Relaxed surfaces of In3Te2 (R-3m)

Miller indices refer to the conventional cell with roughly a = 4.4 Å, c = 27.8 Å. A slab's termination, or an adsorbate's site, needn't be the most stable one. Unless it was free, the lattice is the bulk crystal's, which may come from another functional.

A (01-15) slab (15 In and 10 Te atoms), relaxed in r2SCAN:
25
Lattice="4.377 0 0 2.1885 11.2637 0 0 0 26.9964" pbc="T T F"
Te 4.38 0.366 7.069
Te 4.38 5.195 7.129
In 2.189 2.743 7.194
In 4.38 9.572 7.34
In 2.189 7.203 7.522
In 4.378 0.641 10.15
In 4.374 5.111 10.155
Te 2.189 2.945 10.349
Te 4.374 9.584 10.366
In 2.19 7.447 10.53
In 2.187 2.992 13.439
Te 4.378 0.848 13.533
Te 2.188 7.431 13.463
In 4.377 9.771 13.498
In 4.378 5.286 13.558
In 4.375 0.831 16.466
Te 4.376 5.334 16.647
Te 4.38 9.959 16.631
In 2.191 3.168 16.841
In 2.188 7.637 16.846
In 4.376 1.076 19.474
In 4.374 9.97 19.656
In 4.376 5.535 19.802
Te 2.186 3.083 19.867
Te 2.186 7.913 19.927

A (01-18) slab (36 In and 24 Te atoms), relaxed in r2SCAN:
60
Lattice="8.754 0 0 0 13.7526 0 0 0 29.7615" pbc="T T F"
In 0 0.152 7.195
Te 2.173 2.391 7.679
Te 6.581 2.391 7.679
In 0 4.208 8.482
In 4.377 4.268 8.497
In 2.147 6.611 8.84
In 6.607 6.611 8.84
Te 0 8.734 9.047
Te 4.377 8.686 9.058
In 2.215 10.921 9.756
In 6.539 10.921 9.756
Te 4.377 13.26 10.212
Te 0 13.255 10.292
In 2.217 1.592 10.565
In 6.537 1.592 10.565
In 0 3.772 11.458
In 4.377 3.778 11.482
Te 2.182 5.9 11.79
Te 6.572 5.9 11.79
In 0 8.219 12.118
In 4.377 8.193 12.113
Te 2.197 10.44 12.848
Te 6.557 10.44 12.848
In 4.377 12.574 13.135
In 0 12.528 13.271
In 2.212 1.016 13.898
In 6.542 1.016 13.898
Te 0 3.111 14.314
Te 4.377 3.146 14.339
In 2.168 5.394 14.881
In 6.586 5.394 14.881
Te 4.377 7.643 15.422
Te 0 7.678 15.447
In 2.212 9.773 15.864
In 6.542 9.773 15.864
In 0 12.013 16.49
In 4.377 11.967 16.627
Te 2.197 0.348 16.913
Te 6.557 0.348 16.913
In 0 2.57 17.644
In 4.377 2.595 17.648
Te 2.182 4.889 17.971
Te 6.572 4.889 17.971
In 0 7.017 18.304
In 4.377 7.011 18.28
In 2.217 9.197 19.197
In 6.537 9.197 19.197
Te 0 11.287 19.47
Te 4.377 11.282 19.549
In 2.215 13.621 20.006
In 6.539 13.621 20.006
Te 0 2.055 20.715
Te 4.377 2.103 20.704
In 2.147 4.178 20.922
In 6.607 4.178 20.922
In 4.377 6.521 21.265
In 0 6.581 21.28
Te 2.173 8.397 22.082
Te 6.581 8.397 22.082
In 0 10.637 22.567

A (0001) slab (12 In and 8 Te atoms), relaxed in r2SCAN:
20
Lattice="4.377 0 0 0 7.5812 0 0 0 32.9903" pbc="T T F"
In 0 7.554 7.302
Te 2.188 1.236 9.169
Te 0 5.019 9.165
In 2.188 6.253 10.732
In 0 2.538 10.856
In 0 7.524 12.787
In 2.188 3.841 12.857
Te 2.188 1.252 14.532
Te 0 5.057 14.594
In 0 2.485 16.464
In 2.188 6.36 16.527
Te 2.188 3.788 18.397
Te 0 0.012 18.459
In 0 5.004 20.133
In 2.188 1.32 20.203
In 2.188 6.307 22.135
In 0 2.592 22.258
Te 0 0.028 23.821
Te 2.188 3.826 23.826
In 2.188 1.291 25.689

A (01-12) slab (12 In and 8 Te atoms), relaxed in r2SCAN:
20
Lattice="4.377 0 0 0 9.6615 0 0 0 28.2717" pbc="T T F"
In 0 2.273 7.42
Te 2.188 0.175 7.864
In 0 7.701 8.715
Te 2.188 5.395 9.323
In 0 3.556 10.25
In 2.188 1.214 10.676
Te 0 8.817 11.615
In 2.188 6.626 12.144
Te 0 4.494 13.06
In 2.188 2.459 13.772
In 0 0.262 14.5
Te 2.188 7.889 15.211
In 0 5.756 16.128
Te 2.188 3.566 16.656
In 0 1.507 17.596
In 2.188 8.827 18.022
Te 0 6.988 18.948
In 2.188 4.682 19.557
Te 0 2.546 20.408
In 2.188 0.449 20.852
